Relaxed structures from a DFT study of Mo at the Σ5 (310)[001] symmetric tilt grain boundary in fcc Rh

They can include metastable forms and reference structures, such as a clean host or a free molecule. Learned potentials proposed many of the starting structures, and made any amorphous part.

A periodic cell (MoRh151), relaxed in r2SCAN with the first 24 atoms held:
152
Lattice="7.6012 6.0093 0 -7.6012 6.0093 0 0 0 23.541" pbc="T T T"
Rh -1.9 2.79 0.584
Rh 1.9 2.79 0.584
Rh -1.9 8.799 0.584
Rh 1.9 8.799 0.584
Rh 0 0.885 0.99
Rh -3.801 6.894 0.99
Rh 0 6.894 0.99
Rh 3.801 6.894 0.99
Rh -5.701 5.105 1.767
Rh -1.9 5.105 1.767
Rh 1.9 5.105 1.767
Rh 5.701 5.105 1.767
Rh -1.9 2.1 21.774
Rh 1.9 2.1 21.774
Rh -1.9 8.109 21.774
Rh 1.9 8.109 21.774
Rh -3.8 3.89 22.551
Rh 0 3.889 22.551
Rh 3.8 3.89 22.551
Rh 0 9.899 22.551
Rh -5.701 5.795 22.957
Rh -1.9 5.795 22.957
Rh 1.9 5.794 22.957
Rh 5.701 5.795 22.957
Rh -3.801 3.302 2.266
Rh 0 3.302 2.267
Rh 3.799 3.3 2.266
Rh 0.002 9.31 2.267
Rh -1.899 1.508 2.853
Rh 1.902 1.507 2.853
Rh -1.899 7.518 2.854
Rh 1.901 7.516 2.853
Rh -3.8 5.702 3.482
Rh -0.002 5.703 3.483
Rh 3.799 5.703 3.481
Rh 0 11.713 3.48
Rh -1.901 3.898 4.112
Rh 1.898 3.899 4.112
Rh -1.901 9.914 4.112
Rh 1.902 9.908 4.111
Rh 0.001 2.104 4.686
Rh -3.8 8.113 4.686
Rh -0.001 8.113 4.687
Rh 3.799 8.113 4.686
Rh -5.699 6.325 5.26
Rh -1.902 6.323 5.269
Rh 1.896 6.325 5.26
Rh 5.7 6.327 5.261
Rh -3.802 4.518 5.892
Rh -0.002 4.518 5.892
Rh 3.797 4.515 5.883
Rh 0 10.524 5.883
Rh -1.903 2.71 6.509
Rh 1.9 2.702 6.511
Rh -1.903 8.729 6.488
Rh 1.895 8.712 6.511
Rh -0.002 0.918 7.082
Rh -3.803 6.927 7.093
Rh -0.005 6.926 7.093
Rh 3.795 6.927 7.081
Rh -5.716 5.128 7.644
Rh 1.91 5.128 7.646
Rh -1.903 5.133 7.669
Rh 5.697 5.123 7.66
Rh -3.801 3.329 8.292
Rh -0.006 3.329 8.292
Rh 3.794 3.323 8.295
Rh 0 9.333 8.295
Rh 1.899 1.518 8.92
Rh -1.905 7.516 8.942
Rh 1.893 7.527 8.92
Rh 5.696 7.495 8.898
Rh 3.795 5.725 9.498
Rh -0.001 11.735 9.498
Rh -3.787 5.726 9.56
Rh -0.023 5.726 9.561
Rh -1.905 3.938 10.012
Rh 1.875 3.938 10.006
Rh -1.904 9.928 10.014
Rh 1.917 9.947 10.006
Rh -0.011 2.132 10.766
Rh -3.785 8.122 10.803
Rh -0.02 8.123 10.802
Rh 3.807 8.141 10.765
Rh 5.698 6.233 11.186
Rh -5.73 6.252 11.192
Mo -1.905 6.275 11.196
Rh 1.922 6.253 11.192
Rh -1.904 3.192 12.359
Rh 1.898 3.197 12.352
Rh -1.903 9.216 12.364
Rh 1.897 9.207 12.352
Rh -3.791 5.109 12.674
Rh -0.021 5.107 12.672
Rh 3.793 5.096 12.757
Rh -0.005 11.105 12.757
Rh -5.704 6.891 13.549
Rh -1.906 6.865 13.528
Rh 1.893 6.891 13.548
Rh 5.695 6.888 13.544
Rh -0.001 2.685 14.039
Rh -3.803 8.695 14.041
Rh -0.006 8.696 14.041
Rh 3.793 8.694 14.039
Rh -1.906 4.481 14.616
Rh 1.897 4.482 14.629
Rh -1.905 10.492 14.631
Rh 1.893 10.491 14.628
Rh -0.003 0.292 15.255
Rh -3.809 6.301 15.253
Rh 0.002 6.3 15.252
Rh 3.797 6.301 15.255
Rh -1.901 2.1 15.882
Rh 1.9 2.098 15.883
Rh -1.901 8.121 15.901
Rh 1.898 8.107 15.883
Rh -3.802 3.896 16.453
Rh -0.003 3.897 16.453
Rh 3.796 3.899 16.456
Rh 0 9.908 16.457
Rh -5.704 5.688 17.037
Rh -1.904 5.69 17.027
Rh 1.897 5.688 17.038
Rh 5.697 5.691 17.038
Rh -0.003 1.49 17.657
Rh -3.804 7.498 17.657
Rh -0.002 7.498 17.657
Rh 3.799 7.5 17.657
Rh -1.902 3.302 18.278
Rh 1.897 3.3 18.279
Rh -1.902 9.313 18.276
Rh 1.901 9.31 18.279
Rh -3.803 5.093 18.855
Rh -0.003 5.093 18.855
Rh 3.796 5.094 18.857
Rh 0 11.104 18.857
Rh -5.705 6.89 19.432
Rh -1.905 6.89 19.43
Rh 1.897 6.89 19.432
Rh 5.697 6.891 19.432
Rh -0.002 2.687 20.059
Rh -3.804 8.696 20.06
Rh 0 8.696 20.059
Rh 3.799 8.696 20.06
Rh -1.901 4.504 20.688
Rh 1.899 4.504 20.689
Rh -1.901 10.511 20.682
Rh 1.901 10.514 20.689
Rh -0.002 0.291 21.274
Rh -3.801 6.301 21.274
Rh -0.001 6.3 21.273
Rh 3.801 6.299 21.275

A slab (MoRh151), relaxed in r2SCAN with the first 24 atoms held:
152
Lattice="7.6012 6.0093 0 -7.6012 6.0093 0 0 0 35.29" pbc="T T F"
Rh -1.902 2.07 15.888
Rh 1.899 2.069 15.888
Rh -1.902 8.079 15.888
Rh 1.899 8.079 15.888
Rh -3.802 3.863 16.633
Rh -0.002 3.863 16.633
Rh 3.799 3.863 16.633
Rh -0.002 9.872 16.633
Rh -5.702 5.768 17.058
Rh -1.902 5.768 17.058
Rh 1.899 5.768 17.058
Rh 5.699 5.768 17.058
Rh -1.902 2.848 18.229
Rh 1.899 2.848 18.229
Rh -1.902 8.857 18.229
Rh 1.899 8.857 18.229
Rh -0.002 0.94 18.611
Rh -3.802 6.949 18.611
Rh -0.002 6.949 18.611
Rh 3.799 6.949 18.611
Rh -5.702 5.164 19.42
Rh -1.902 5.164 19.42
Rh 1.899 5.164 19.42
Rh 5.699 5.164 19.42
Rh -1.906 3.29 6.496
Rh 1.895 3.29 6.496
Rh -1.906 9.299 6.497
Rh 1.895 9.299 6.496
Rh -3.806 5.055 7.045
Rh -0.005 5.056 7.045
Rh 3.796 5.055 7.045
Rh -0.005 11.065 7.045
Rh -5.705 6.869 7.575
Rh -1.905 6.869 7.575
Rh 1.896 6.869 7.575
Rh 5.697 6.869 7.575
Rh -0.006 2.651 8.121
Rh -3.806 8.66 8.121
Rh -0.006 8.66 8.121
Rh 3.795 8.66 8.121
Rh -1.906 4.492 8.761
Rh 1.895 4.492 8.761
Rh -1.906 10.502 8.761
Rh 1.895 10.502 8.761
Rh -0.004 0.301 9.367
Rh -3.805 6.31 9.367
Rh -0.004 6.31 9.367
Rh 3.796 6.31 9.367
Rh -1.904 2.076 9.948
Rh 1.897 2.076 9.948
Rh -1.904 8.085 9.948
Rh 1.896 8.085 9.948
Rh -3.805 3.881 10.557
Rh -0.004 3.881 10.557
Rh 3.797 3.881 10.557
Rh -0.004 9.89 10.557
Rh -5.704 5.673 11.142
Rh -1.904 5.673 11.143
Rh 1.897 5.673 11.142
Rh 5.698 5.673 11.143
Rh -0.003 1.471 11.763
Rh -3.804 7.48 11.763
Rh -0.003 7.48 11.763
Rh 3.797 7.48 11.763
Rh -1.903 3.263 12.362
Rh 1.898 3.263 12.362
Rh -1.903 9.273 12.362
Rh 1.898 9.273 12.362
Rh -3.804 5.067 12.952
Rh -0.003 5.067 12.952
Rh 3.798 5.067 12.952
Rh -0.003 11.077 12.952
Rh -5.704 6.868 13.544
Rh -1.904 6.868 13.544
Rh 1.897 6.868 13.544
Rh 5.697 6.868 13.544
Rh -0.003 2.662 14.162
Rh -3.804 8.671 14.162
Rh -0.003 8.671 14.162
Rh 3.798 8.671 14.162
Rh -1.902 4.473 14.78
Rh 1.899 4.473 14.78
Rh -1.902 10.483 14.78
Rh 1.899 10.483 14.78
Rh -0.001 0.262 15.372
Rh -3.802 6.271 15.372
Rh -0.001 6.271 15.372
Rh 3.799 6.271 15.372
Rh -3.802 3.356 19.916
Rh 0 3.356 19.916
Rh 3.8 3.355 19.917
Rh -0.001 9.365 19.916
Rh -1.902 1.56 20.497
Rh 1.9 1.559 20.494
Rh -1.901 7.569 20.496
Rh 1.898 7.568 20.493
Rh -3.804 5.758 21.128
Rh -0.001 5.758 21.128
Rh 3.796 5.755 21.128
Rh -0.002 11.765 21.128
Rh 1.899 3.947 21.748
Rh -1.903 3.953 21.748
Rh -1.903 9.968 21.741
Rh 1.896 9.957 21.749
Rh -0.002 2.151 22.33
Rh -3.803 8.159 22.338
Rh -0.003 8.159 22.337
Rh 3.797 8.16 22.329
Rh -5.715 6.357 22.911
Rh -1.902 6.359 22.921
Rh 1.91 6.356 22.912
Rh 5.698 6.354 22.924
Rh -3.801 4.566 23.526
Rh -0.006 4.567 23.525
Rh 3.795 4.559 23.532
Rh 0.001 10.569 23.532
Rh -1.903 2.746 24.136
Rh 1.901 2.759 24.148
Rh -1.903 8.747 24.149
Rh 1.893 8.767 24.147
Rh -0.001 0.962 24.73
Rh -3.791 6.977 24.74
Rh -0.018 6.977 24.741
Rh 3.793 6.972 24.73
Rh -5.688 5.18 25.333
Rh 1.881 5.18 25.332
Rh 5.697 5.166 25.334
Rh -1.906 5.191 25.356
Rh -3.812 3.395 25.917
Rh 0.002 3.396 25.917
Rh 3.826 3.371 25.932
Rh -0.032 9.382 25.931
Rh -1.905 1.582 26.518
Rh 1.895 1.571 26.529
Rh 1.896 7.58 26.53
Mo -1.905 7.585 26.628
Rh -0.011 5.758 27.15
Rh 3.809 5.742 27.158
Rh -3.799 5.758 27.15
Rh -0.017 11.751 27.159
Rh 1.917 3.946 27.715
Rh -1.904 3.955 27.706
Rh -1.903 9.971 27.694
Rh 1.877 9.955 27.715
Rh 0.003 2.143 28.235
Rh 3.79 8.153 28.235
Rh -3.815 8.141 28.259
Rh 0.006 8.14 28.259
Rh -5.717 6.349 28.789
Rh 1.908 6.348 28.788
Rh -1.904 6.369 28.826
Rh 5.697 6.456 28.815

A slab (MoRh151), relaxed in r2SCAN with the first 24 atoms held:
152
Lattice="7.6012 6.0093 0 -7.6012 6.0093 0 0 0 35.29" pbc="T T F"
Rh -1.902 2.07 15.888
Rh 1.899 2.069 15.888
Rh -1.902 8.079 15.888
Rh 1.899 8.079 15.888
Rh -3.802 3.863 16.633
Rh -0.002 3.863 16.633
Rh 3.799 3.863 16.633
Rh -0.002 9.872 16.633
Rh -5.702 5.768 17.058
Rh -1.902 5.768 17.058
Rh 1.899 5.768 17.058
Rh 5.699 5.768 17.058
Rh -1.902 2.848 18.229
Rh 1.899 2.848 18.229
Rh -1.902 8.857 18.229
Rh 1.899 8.857 18.229
Rh -0.002 0.94 18.611
Rh -3.802 6.949 18.611
Rh -0.002 6.949 18.611
Rh 3.799 6.949 18.611
Rh -5.702 5.164 19.42
Rh -1.902 5.164 19.42
Rh 1.899 5.164 19.42
Rh 5.699 5.164 19.42
Rh -1.906 3.291 6.494
Rh 1.895 3.291 6.494
Rh -1.905 9.3 6.494
Rh 1.895 9.3 6.494
Rh -3.805 5.057 7.042
Rh -0.005 5.057 7.042
Rh 3.796 5.056 7.042
Rh -0.005 11.066 7.042
Rh -5.705 6.87 7.573
Rh -1.905 6.87 7.573
Rh 1.896 6.87 7.573
Rh 5.697 6.87 7.573
Rh -0.005 2.651 8.119
Rh -3.806 8.661 8.119
Rh -0.005 8.661 8.119
Rh 3.795 8.661 8.119
Rh -1.906 4.493 8.758
Rh 1.895 4.493 8.758
Rh -1.906 10.503 8.758
Rh 1.895 10.503 8.758
Rh -0.004 0.302 9.365
Rh -3.804 6.311 9.365
Rh -0.004 6.311 9.365
Rh 3.797 6.311 9.365
Rh -1.904 2.077 9.946
Rh 1.897 2.077 9.946
Rh -1.904 8.086 9.946
Rh 1.897 8.086 9.946
Rh -3.805 3.882 10.555
Rh -0.004 3.882 10.555
Rh 3.797 3.882 10.555
Rh -0.004 9.891 10.555
Rh -5.704 5.674 11.141
Rh -1.903 5.674 11.141
Rh 1.897 5.674 11.141
Rh 5.698 5.674 11.141
Rh -0.003 1.472 11.761
Rh -3.804 7.481 11.761
Rh -0.003 7.481 11.761
Rh 3.797 7.481 11.762
Rh -1.903 3.264 12.361
Rh 1.898 3.264 12.361
Rh -1.903 9.273 12.361
Rh 1.898 9.273 12.361
Rh -3.803 5.068 12.95
Rh -0.003 5.068 12.95
Rh 3.798 5.068 12.951
Rh -0.003 11.077 12.95
Rh -5.704 6.869 13.543
Rh -1.904 6.868 13.543
Rh 1.897 6.869 13.543
Rh 5.698 6.869 13.543
Rh -0.003 2.662 14.162
Rh -3.803 8.672 14.161
Rh -0.003 8.672 14.162
Rh 3.798 8.672 14.161
Rh -1.902 4.473 14.779
Rh 1.899 4.474 14.779
Rh -1.902 10.483 14.779
Rh 1.899 10.482 14.779
Rh -0.001 0.261 15.372
Rh -3.802 6.271 15.371
Rh -0.001 6.271 15.372
Rh 3.8 6.271 15.371
Rh -3.802 3.354 19.915
Rh 0 3.358 19.913
Rh 3.8 3.355 19.921
Rh -0.002 9.367 19.913
Rh -1.898 1.558 20.499
Rh 1.898 1.56 20.499
Rh -1.901 7.569 20.499
Rh 1.894 7.568 20.499
Rh -3.804 5.758 21.128
Rh -0.002 5.754 21.13
Rh 3.798 5.768 21.113
Rh -0.004 11.762 21.13
Rh -1.905 3.952 21.746
Rh 1.899 9.961 21.745
Rh 1.899 3.951 21.755
Rh -1.906 9.96 21.755
Rh -0.014 2.149 22.317
Rh -3.803 8.161 22.334
Rh 0.009 8.158 22.318
Rh 3.798 8.154 22.334
Rh -5.7 6.361 22.928
Rh -1.907 6.361 22.927
Rh 1.898 6.354 22.93
Rh 5.699 6.354 22.93
Rh 3.798 4.543 23.549
Rh -3.804 4.551 23.518
Rh -0.004 4.57 23.53
Rh -0.003 10.578 23.529
Rh -1.899 2.756 24.146
Rh 1.892 8.765 24.146
Rh 1.908 2.764 24.157
Rh -1.914 8.773 24.158
Rh 0.015 0.982 24.724
Rh -3.806 6.992 24.742
Rh -0.023 6.992 24.724
Rh 3.797 6.97 24.729
Rh -5.706 5.176 25.343
Rh -1.902 5.177 25.343
Rh 1.912 5.154 25.343
Rh 5.683 5.154 25.343
Rh -3.804 3.397 25.916
Rh -0.004 3.397 25.923
Rh -0.004 9.406 25.923
Mo 3.795 3.38 26.013
Rh -1.906 1.575 26.524
Rh 1.907 1.59 26.532
Rh -1.917 7.6 26.533
Rh 1.898 7.584 26.523
Rh -3.805 5.744 27.183
Rh 0.018 5.74 27.167
Rh 3.797 5.736 27.151
Rh -0.028 11.749 27.168
Rh -1.899 3.954 27.708
Rh 1.894 3.956 27.727
Rh -1.903 9.965 27.727
Rh 1.892 9.963 27.708
Rh -0.016 2.131 28.242
Rh 0.008 8.141 28.241
Rh -3.805 8.137 28.259
Rh 3.796 8.187 28.254
Rh -5.742 6.365 28.793
Rh -1.867 6.366 28.794
Rh 1.918 6.415 28.803
Rh 5.674 6.415 28.804

A slab (MoRh151), relaxed in r2SCAN with the first 24 atoms held:
152
Lattice="7.6012 6.0093 0 -7.6012 6.0093 0 0 0 35.29" pbc="T T F"
Rh -1.902 2.07 15.888
Rh 1.899 2.069 15.888
Rh -1.902 8.079 15.888
Rh 1.899 8.079 15.888
Rh -3.802 3.863 16.633
Rh -0.002 3.863 16.633
Rh 3.799 3.863 16.633
Rh -0.002 9.872 16.633
Rh -5.702 5.768 17.058
Rh -1.902 5.768 17.058
Rh 1.899 5.768 17.058
Rh 5.699 5.768 17.058
Rh -1.902 2.848 18.229
Rh 1.899 2.848 18.229
Rh -1.902 8.857 18.229
Rh 1.899 8.857 18.229
Rh -0.002 0.94 18.611
Rh -3.802 6.949 18.611
Rh -0.002 6.949 18.611
Rh 3.799 6.949 18.611
Rh -5.702 5.164 19.42
Rh -1.902 5.164 19.42
Rh 1.899 5.164 19.42
Rh 5.699 5.164 19.42
Rh -1.905 3.291 6.494
Rh 1.895 3.292 6.494
Rh -1.906 9.301 6.494
Rh 1.895 9.301 6.494
Rh -3.805 5.057 7.042
Rh -0.005 5.057 7.042
Rh 3.796 5.057 7.042
Rh -0.005 11.066 7.042
Rh -5.705 6.87 7.573
Rh -1.905 6.87 7.573
Rh 1.896 6.87 7.573
Rh 5.697 6.87 7.573
Rh -0.005 2.652 8.119
Rh -3.806 8.661 8.119
Rh -0.005 8.661 8.119
Rh 3.795 8.661 8.119
Rh -1.906 4.494 8.758
Rh 1.895 4.494 8.758
Rh -1.905 10.503 8.758
Rh 1.895 10.503 8.758
Rh -0.004 0.302 9.365
Rh -3.805 6.312 9.365
Rh -0.004 6.312 9.365
Rh 3.797 6.312 9.365
Rh -1.904 2.077 9.946
Rh 1.897 2.077 9.946
Rh -1.904 8.086 9.946
Rh 1.897 8.086 9.946
Rh -3.804 3.882 10.555
Rh -0.004 3.882 10.555
Rh 3.797 3.882 10.555
Rh -0.004 9.891 10.555
Rh -5.704 5.674 11.141
Rh -1.903 5.674 11.141
Rh 1.897 5.674 11.141
Rh 5.698 5.674 11.141
Rh -0.003 1.472 11.761
Rh -3.804 7.481 11.761
Rh -0.003 7.481 11.761
Rh 3.797 7.481 11.761
Rh -1.903 3.264 12.361
Rh 1.898 3.264 12.361
Rh -1.903 9.274 12.361
Rh 1.898 9.273 12.361
Rh -3.803 5.068 12.95
Rh -0.003 5.068 12.95
Rh 3.798 5.068 12.95
Rh -0.003 11.078 12.95
Rh -5.704 6.869 13.543
Rh -1.904 6.868 13.543
Rh 1.897 6.869 13.543
Rh 5.697 6.869 13.543
Rh -0.003 2.662 14.162
Rh -3.803 8.672 14.161
Rh -0.003 8.672 14.161
Rh 3.798 8.672 14.161
Rh -1.902 4.473 14.779
Rh 1.899 4.473 14.779
Rh -1.902 10.483 14.779
Rh 1.899 10.483 14.779
Rh -0.001 0.261 15.372
Rh -3.802 6.271 15.372
Rh -0.001 6.271 15.372
Rh 3.8 6.271 15.372
Rh -3.801 3.357 19.917
Rh -0.003 3.353 19.918
Rh 3.8 3.354 19.917
Rh 0.001 9.363 19.918
Rh -1.905 1.558 20.499
Rh 1.897 1.558 20.496
Rh -1.9 7.568 20.497
Rh 1.902 7.567 20.499
Rh -3.804 5.756 21.126
Rh -0.001 5.757 21.126
Rh 3.798 5.756 21.129
Rh -0.005 11.766 21.126
Rh 1.895 3.951 21.749
Rh -1.902 9.961 21.75
Rh -1.903 3.951 21.752
Rh 1.895 9.959 21.753
Rh -0.008 2.145 22.337
Rh -3.803 8.157 22.333
Rh 0.002 8.155 22.337
Rh 3.798 8.172 22.319
Rh -5.708 6.359 22.924
Rh -1.899 6.358 22.923
Rh 1.905 6.359 22.932
Rh 5.691 6.359 22.931
Rh -3.804 4.564 23.533
Rh -0.014 4.561 23.518
Rh 3.797 4.558 23.525
Rh 0.007 10.57 23.519
Rh 1.896 2.754 24.143
Rh -1.903 8.763 24.143
Rh -1.908 2.751 24.153
Rh 1.901 8.76 24.153
Rh -0.007 0.966 24.738
Rh -3.805 6.958 24.72
Rh -0.002 6.975 24.739
Rh 3.797 6.952 24.765
Rh -5.715 5.165 25.343
Rh -1.894 5.166 25.343
Rh 1.91 5.171 25.347
Rh 5.682 5.171 25.347
Rh -3.805 3.396 25.93
Rh 0.014 3.401 25.922
Rh 3.796 3.401 25.92
Rh -0.023 9.41 25.92
Rh -1.92 1.565 26.537
Rh 1.889 1.575 26.526
Rh -1.9 7.584 26.526
Rh 1.91 7.574 26.537
Rh -3.806 5.747 27.16
Rh 0.019 5.735 27.193
Mo 3.794 5.804 27.223
Rh -0.03 11.745 27.193
Rh -1.883 3.959 27.708
Rh 1.937 3.955 27.708
Rh -1.943 9.964 27.706
Rh 1.877 9.969 27.708
Rh -0.016 2.138 28.248
Rh -3.804 8.146 28.24
Rh 0.007 8.147 28.247
Rh 3.796 8.204 28.266
Rh 1.971 6.347 28.815
Rh 5.618 6.344 28.814
Rh -5.71 6.386 28.786
Rh -1.901 6.385 28.786
